Relaxed structures: Fm-3m TiC(100) on Pmmn Cu3Ge(001)

7 cells of TiC(100) on 3 of Cu3Ge(001), with [013] along [110]; the film is strained by +2.2% and −2.8% in the plane and +0.4% along its normal. The learned potential PET-MAD placed the film on the substrate, for up to three pairs of terminations. DFT then relaxed up to 6 Å on each side of the interface, with the rest of the substrate held and the rest of the film rigid, and the same atoms of each slab alone.

The interface (42 C, 54 Cu, 18 Ge and 42 Ti atoms), relaxed in r2SCAN+rVV10:
156
Lattice="4.1576 5.2182 0 -8.3152 5.2182 0 0 0 38.4" pbc="T T F"
Cu -2.079 1.308 6.842
Cu -2.08 3.91 6.841
Cu 2.078 3.911 6.841
Cu -6.237 6.526 6.842
Cu -2.079 6.526 6.842
Cu -2.08 9.129 6.841
Ge -4.158 2.611 7.195
Ge -0.001 2.611 7.195
Ge -4.158 7.829 7.195
Cu 0.001 0.002 7.356
Cu -4.157 5.22 7.356
Cu 0.001 5.22 7.356
Cu -2.081 2.61 8.992
Cu 2.076 2.61 8.992
Ge -6.237 5.218 8.983
Ge -2.079 5.218 8.983
Ge 2.078 5.218 8.983
Cu -2.081 7.828 8.992
Cu -0.002 1.315 9.606
Cu -4.161 3.904 9.605
Cu -0.004 3.904 9.605
Cu -4.16 6.533 9.606
Cu -0.002 6.533 9.606
Cu -4.161 9.122 9.605
Cu -6.238 3.916 11.153
Cu -2.081 3.916 11.153
Cu 2.077 3.916 11.153
Cu -6.237 6.521 11.154
Cu -2.08 6.521 11.154
Cu 2.078 6.521 11.154
Ge -4.158 2.609 11.822
Ge 0 2.609 11.822
Ge -4.158 7.827 11.822
Cu 0 0 11.864
Cu -4.158 5.218 11.864
Cu 0 5.218 11.864
Cu -2.079 2.609 13.349
Cu 2.079 2.609 13.349
Cu -2.079 7.827 13.349
Ge -6.236 5.218 13.392
Ge -2.079 5.218 13.392
Ge 2.079 5.218 13.392
Cu -0.015 1.318 14.108
Cu -0.008 3.887 14.067
Cu -4.137 6.494 14.131
Cu 0.018 6.561 14.137
Cu -4.141 9.14 14.077
Cu -4.172 3.929 14.191
Cu 2.095 3.873 15.538
Cu -2.078 1.37 15.589
Cu -2.074 3.931 15.598
Cu -6.306 6.49 15.55
Cu -1.974 6.513 15.601
Cu -2.095 9.078 15.629
Cu 0.083 5.084 16.188
Ge -4.25 7.845 16.238
Cu 4.068 5.227 16.346
Ge -0.056 2.636 16.473
Ge -4.074 2.775 16.474
Cu -4.167 5.287 16.469
Ge -6.495 5.133 17.743
Ge 2.118 5.45 17.813
Cu -6.203 7.761 17.769
Cu -2.77 7.062 17.858
Cu -0.399 6.362 18.066
Cu 0.033 1.508 18.777
Cu -2.614 2.5 18.849
Cu -5.254 3.34 18.844
Cu 0.395 4.105 18.772
Cu -4.289 9.032 18.753
Ge -2.155 4.952 18.871
Cu -4.666 5.955 18.925
C 0.894 4.46 20.748
C -4.413 8.966 20.744
C 0.315 1.486 20.766
C -2.646 2.236 20.834
Ti -6.774 4.867 20.822
Ti 2.686 5.591 20.829
C -4.994 5.996 20.835
Ti -6.213 7.842 20.788
C -1.421 8.228 20.789
Ti -0.877 3.335 20.923
C -2.044 5.24 20.873
Ti -0.261 6.349 20.857
Ti -3.212 7.117 20.858
Ti -3.807 4.114 20.958
C -6.796 4.861 22.931
C 2.705 5.588 22.929
C -0.26 6.342 22.95
C -3.229 7.109 22.944
C -6.203 7.84 22.915
Ti 0.336 1.49 22.964
Ti -2.638 2.226 22.999
C -0.85 3.352 22.969
C -3.825 4.111 22.982
Ti 0.932 4.468 22.977
Ti -2.036 5.237 23.001
Ti -5.021 5.993 22.973
Ti -1.455 8.221 22.996
Ti -4.42 8.961 22.955
C 0.333 1.496 25.11
C -2.636 2.24 25.125
Ti -0.852 3.358 25.133
Ti -3.825 4.113 25.137
C 0.928 4.477 25.113
Ti -6.797 4.859 25.122
C -2.043 5.229 25.13
Ti 2.712 5.595 25.127
C -5.014 5.979 25.119
Ti -0.261 6.343 25.133
Ti -3.235 7.094 25.129
Ti -6.199 7.836 25.122
C -1.449 8.213 25.119
C -4.421 8.957 25.109
Ti 0.333 1.501 27.285
Ti -2.637 2.247 27.285
C -0.855 3.361 27.294
C -3.825 4.107 27.294
Ti 0.926 4.483 27.285
C -6.794 4.852 27.294
Ti -2.043 5.229 27.285
C 2.709 5.598 27.294
Ti -5.013 5.974 27.285
C -0.261 6.343 27.294
C -3.231 7.088 27.294
C -6.2 7.834 27.294
Ti -1.449 8.21 27.285
Ti -4.419 8.956 27.285
Ti -0.856 3.364 29.434
Ti -3.825 4.109 29.434
Ti -6.795 4.855 29.434
Ti 2.708 5.6 29.434
Ti -0.262 6.346 29.434
Ti -3.231 7.091 29.434
Ti -6.201 7.837 29.434
C 0.332 1.499 29.452
C -2.638 2.244 29.452
C 0.926 4.481 29.452
C -2.044 5.226 29.452
C -5.014 5.971 29.452
C -1.45 8.208 29.452
C -4.42 8.953 29.452
Ti 0.332 1.5 31.529
Ti -2.638 2.245 31.529
Ti 0.926 4.482 31.529
Ti -2.044 5.227 31.529
Ti -5.014 5.973 31.529
Ti -1.45 8.209 31.529
Ti -4.42 8.954 31.529
C -0.856 3.363 31.631
C -3.826 4.108 31.631
C -6.795 4.854 31.631
C 2.708 5.599 31.631
C -0.262 6.345 31.631
C -3.232 7.09 31.631
C -6.201 7.836 31.631

The strained slab of Fm-3m TiC(100) alone (42 C and 42 Ti atoms), relaxed in r2SCAN+rVV10:
84
Lattice="4.1576 5.2182 0 -8.3152 5.2182 0 0 0 24" pbc="T T F"
C 0.337 1.494 6.562
C -2.633 2.239 6.562
C 0.931 4.475 6.562
C -2.039 5.221 6.562
C -5.008 5.966 6.562
C -1.445 8.202 6.562
C -4.414 8.948 6.562
Ti -0.851 3.357 6.668
Ti -3.82 4.103 6.668
Ti -6.79 4.848 6.668
Ti 2.713 5.594 6.668
Ti -0.257 6.339 6.668
Ti -3.226 7.085 6.668
Ti -6.196 7.83 6.668
C -0.851 3.357 8.744
C -3.82 4.103 8.744
C -6.79 4.848 8.744
C 2.713 5.593 8.744
C -0.257 6.339 8.744
C -3.226 7.084 8.744
C -6.196 7.83 8.744
Ti 0.337 1.494 8.778
Ti -2.632 2.239 8.778
Ti 0.931 4.475 8.778
Ti -2.038 5.221 8.778
Ti -5.008 5.966 8.778
Ti -1.445 8.203 8.778
Ti -4.414 8.948 8.778
C 0.338 1.493 10.907
C -2.632 2.239 10.907
Ti -0.85 3.357 10.925
Ti -3.82 4.102 10.925
C 0.931 4.475 10.907
Ti -6.79 4.848 10.925
C -2.038 5.221 10.907
Ti 2.713 5.593 10.925
C -5.008 5.966 10.907
Ti -0.256 6.339 10.925
Ti -3.226 7.084 10.925
Ti -6.196 7.829 10.925
C -1.444 8.202 10.907
C -4.414 8.948 10.907
Ti 0.338 1.495 13.08
Ti -2.632 2.24 13.08
C -0.85 3.354 13.089
C -3.82 4.1 13.089
Ti 0.931 4.477 13.08
C -6.789 4.845 13.089
Ti -2.038 5.222 13.08
C 2.714 5.591 13.089
Ti -5.008 5.968 13.08
C -0.256 6.336 13.089
C -3.226 7.082 13.089
C -6.195 7.827 13.089
Ti -1.444 8.204 13.08
Ti -4.414 8.949 13.08
C 0.337 1.492 15.247
C -2.633 2.237 15.247
Ti -0.851 3.357 15.229
Ti -3.82 4.103 15.229
C 0.93 4.474 15.247
Ti -6.79 4.848 15.229
C -2.039 5.219 15.247
Ti 2.713 5.594 15.229
C -5.009 5.965 15.247
Ti -0.257 6.339 15.229
Ti -3.226 7.085 15.229
Ti -6.196 7.83 15.229
C -1.445 8.201 15.247
C -4.415 8.947 15.247
Ti 0.337 1.493 17.325
Ti -2.633 2.239 17.325
Ti 0.931 4.475 17.325
Ti -2.039 5.22 17.325
Ti -5.009 5.966 17.325
Ti -1.445 8.202 17.325
Ti -4.415 8.948 17.325
C -0.851 3.356 17.426
C -3.821 4.102 17.426
C -6.79 4.847 17.426
C 2.713 5.593 17.426
C -0.257 6.338 17.426
C -3.227 7.083 17.426
C -6.197 7.829 17.426

The interface (42 C, 54 Cu, 18 Ge and 42 Ti atoms), relaxed in r2SCAN+rVV10:
156
Lattice="4.1576 5.2182 0 -8.3152 5.2182 0 0 0 38.4" pbc="T T F"
Ge -6.237 5.219 6.793
Ge -2.079 5.219 6.793
Ge 2.078 5.219 6.793
Cu -2.079 2.61 6.89
Cu 2.078 2.61 6.89
Cu -2.079 7.828 6.89
Cu 0 1.285 7.474
Cu -4.158 3.938 7.476
Cu 0 3.938 7.476
Cu -4.157 6.503 7.474
Cu 0 6.503 7.474
Cu -4.158 9.156 7.476
Cu -6.237 3.937 9.024
Cu -2.079 3.937 9.024
Cu 2.078 3.937 9.024
Cu -6.237 6.503 9.025
Cu -2.079 6.503 9.025
Cu 2.078 6.503 9.025
Cu -0.002 0.004 9.728
Ge -4.156 2.612 9.684
Ge 0.001 2.612 9.684
Cu -4.159 5.222 9.728
Cu -0.002 5.222 9.728
Ge -4.156 7.83 9.684
Cu -2.078 2.609 11.203
Cu 2.079 2.609 11.203
Cu -2.078 7.827 11.203
Ge -6.236 5.217 11.283
Ge -2.078 5.217 11.283
Ge 2.08 5.217 11.283
Cu 0 1.298 11.957
Cu -4.158 3.92 11.957
Cu 0 3.92 11.957
Cu -4.158 6.516 11.957
Cu 0 6.516 11.957
Cu -4.158 9.138 11.957
Cu -2.079 1.311 13.435
Cu -2.079 3.907 13.435
Cu 2.079 3.907 13.435
Cu -6.236 6.529 13.435
Cu -2.079 6.529 13.435
Cu -2.079 9.125 13.435
Cu -0.001 5.218 14.113
Ge -4.158 7.823 14.132
Cu -0.002 0.034 14.205
Ge -4.164 2.626 14.188
Ge 0.002 2.598 14.182
Cu -4.155 5.187 14.218
Cu -2.076 2.62 15.666
Ge 2.062 5.225 15.737
Cu -6.219 7.749 15.669
Cu -2.112 7.89 15.695
Ge -6.24 5.208 15.812
Ge -2.062 5.223 15.752
Cu -0.008 3.933 16.348
Cu 0.034 6.504 16.341
Cu -4.124 6.394 16.396
Cu -4.234 9.246 16.362
Cu 0.113 1.309 16.679
Cu -4.277 3.902 16.716
Cu 1.798 3.573 17.907
Cu -1.925 3.927 17.865
Cu 1.981 6.518 17.86
Cu -1.719 6.867 17.934
Ge -4.09 7.847 18.194
Cu 3.609 4.904 18.841
Cu 0.037 5.215 18.836
Cu -3.542 5.542 18.844
Ge -0.202 2.349 18.87
Ge -3.864 2.862 18.885
Cu -6.037 6.516 18.927
Cu -2.146 9.154 18.934
C -0.528 2.264 20.847
C 3.056 4.502 20.806
C 0.045 5.22 20.818
C -2.964 5.941 20.807
C -3.538 2.96 20.855
Ti 1.272 3.381 20.923
Ti -1.754 4.122 20.873
Ti 1.845 6.319 20.873
C -5.895 6.712 20.901
Ti -1.18 7.06 20.93
Ti -4.109 7.832 20.907
C -2.325 8.95 20.907
Ti -4.739 4.84 21.015
Ti -7.639 5.603 21.009
Ti -0.549 2.255 23.03
Ti -3.515 2.969 23.032
C 1.24 3.371 22.998
C -1.738 4.101 22.98
C -4.704 4.844 23.043
Ti 0.046 5.22 23.025
C -7.676 5.6 23.039
C 1.831 6.341 22.979
C -1.148 7.071 23.001
C -4.112 7.831 23.016
Ti 3.018 4.485 23.053
Ti -2.926 5.957 23.056
Ti -5.885 6.727 23.067
Ti -2.339 8.935 23.069
C -0.549 2.246 25.175
C -3.516 2.979 25.176
Ti 1.23 3.363 25.193
Ti -1.734 4.1 25.185
C 3.015 4.481 25.177
Ti -4.704 4.843 25.199
C 0.046 5.221 25.171
Ti -7.677 5.601 25.198
C -2.923 5.962 25.178
Ti 1.827 6.342 25.185
C -5.894 6.716 25.188
Ti -1.138 7.079 25.194
Ti -4.111 7.831 25.198
C -2.329 8.946 25.189
Ti -0.548 2.241 27.347
Ti -3.518 2.987 27.347
Ti 3.016 4.478 27.347
Ti 0.046 5.223 27.347
Ti -2.924 5.969 27.347
Ti -5.893 6.714 27.347
Ti -2.33 8.951 27.347
C 1.234 3.356 27.356
C -1.735 4.101 27.356
C -4.705 4.847 27.356
C -7.675 5.592 27.356
C 1.828 6.338 27.356
C -1.141 7.083 27.356
C -4.111 7.829 27.356
C -0.549 2.239 29.514
C -3.519 2.984 29.514
Ti 1.234 3.359 29.496
Ti -1.736 4.104 29.496
C 3.015 4.475 29.514
Ti -4.706 4.849 29.496
C 0.045 5.221 29.514
Ti -7.676 5.595 29.496
C -2.925 5.966 29.514
Ti 1.827 6.34 29.496
C -5.894 6.711 29.514
Ti -1.142 7.086 29.496
Ti -4.112 7.831 29.496
C -2.331 8.948 29.514
Ti -0.549 2.24 31.591
Ti -3.518 2.985 31.591
Ti 3.015 4.476 31.591
Ti 0.045 5.222 31.591
Ti -2.925 5.967 31.591
Ti -5.894 6.713 31.591
Ti -2.331 8.949 31.591
C 1.233 3.358 31.693
C -1.736 4.103 31.693
C -4.706 4.848 31.693
C -7.676 5.594 31.693
C 1.827 6.339 31.693
C -1.143 7.085 31.693
C -4.112 7.83 31.693
